Relaxed structures: Fm-3m NaBr(100) on R-3m NaInSe2(10-14)

2 cells of NaBr(100) on 1 of NaInSe2(10-14), with [011] along [1-210]; the film is strained by −0.5% and −4.5% in the plane and +1.1% along its normal. The learned potential PET-MAD placed the film on the substrate, for up to three pairs of terminations. DFT then relaxed up to 6 Å on each side of the interface, with the rest of the substrate held and the rest of the film rigid, and the same atoms of each slab alone.

The interface (14 Br, 8 In, 22 Na and 16 Se atoms), relaxed in r2SCAN+rVV10:
60
Lattice="3.9795 0 0 0 8.2879 0 0 0 56" pbc="T T F"
Se 0.006 5.413 7.392
Na 1.995 3.137 7.605
Se 3.978 0.827 7.72
In 1.994 7.156 7.889
Na 0 5.081 10.424
In 0.001 0.967 10.483
Se 1.989 7.309 10.54
Se 1.99 2.865 10.589
Se 0 0.954 13.271
In 1.99 2.878 13.37
Na 1.99 7.022 13.37
Se 0 4.801 13.469
Se 1.99 2.865 16.139
Na 0 0.645 16.238
In 0 4.789 16.238
Se 1.99 6.712 16.337
Se 0 4.776 19.007
Na 1.99 2.556 19.106
In 1.99 6.699 19.106
Se 0 0.335 19.205
Se 1.99 6.687 21.875
In 0 0.322 21.974
Na 0 4.466 21.974
Se 1.99 2.246 22.073
Se 3.977 0.335 24.78
In 1.987 2.233 24.845
Se 3.976 4.157 24.846
Na 1.987 6.399 24.87
In 3.975 4.285 27.535
Se 1.986 2.353 27.66
Na 3.975 0.053 27.779
Se 1.985 6.084 27.799
Br 3.971 0.033 30.715
Na 1.982 2.091 30.697
Br 3.971 4.141 30.733
Na 1.981 6.228 30.711
Na 3.966 0.021 33.678
Br 1.977 2.09 33.692
Na 3.967 4.159 33.69
Br 1.977 6.234 33.687
Br 3.964 0.018 36.66
Na 1.974 2.09 36.66
Br 3.964 4.162 36.66
Na 1.974 6.234 36.66
Na 3.964 0.018 39.637
Br 1.974 2.09 39.637
Na 3.964 4.162 39.637
Br 1.974 6.234 39.637
Br 3.964 0.018 42.614
Na 1.974 2.09 42.614
Br 3.964 4.162 42.614
Na 1.974 6.234 42.614
Na 3.971 0.02 45.611
Br 1.977 2.088 45.571
Na 3.971 4.164 45.611
Br 1.977 6.232 45.571
Na 1.978 2.088 48.493
Na 1.978 6.231 48.493
Br 3.967 0.014 48.639
Br 3.967 4.158 48.639

The strained slab of Fm-3m NaBr(100) alone (14 Br and 14 Na atoms), relaxed in r2SCAN+rVV10:
28
Lattice="3.9795 0 0 0 8.2879 0 0 0 32" pbc="T T F"
Br 3.962 0.014 7.003
Br 3.965 4.158 7.005
Na 1.974 2.088 7.152
Na 1.974 6.231 7.151
Na 3.958 0.015 10.014
Na 3.958 4.16 10.017
Br 1.97 2.087 10.064
Br 1.969 6.231 10.062
Br 3.958 0.018 13.018
Na 1.968 2.09 13.018
Br 3.958 4.162 13.018
Na 1.968 6.234 13.018
Na 3.958 0.018 15.995
Br 1.968 2.09 15.995
Na 3.958 4.162 15.995
Br 1.968 6.234 15.995
Br 3.958 0.018 18.972
Na 1.968 2.09 18.972
Br 3.958 4.162 18.972
Na 1.968 6.234 18.972
Br 1.971 2.088 21.929
Br 1.971 6.232 21.929
Na 3.965 0.02 21.97
Na 3.965 4.164 21.97
Na 1.972 2.088 24.851
Na 1.972 6.231 24.851
Br 3.961 0.014 24.997
Br 3.961 4.158 24.997
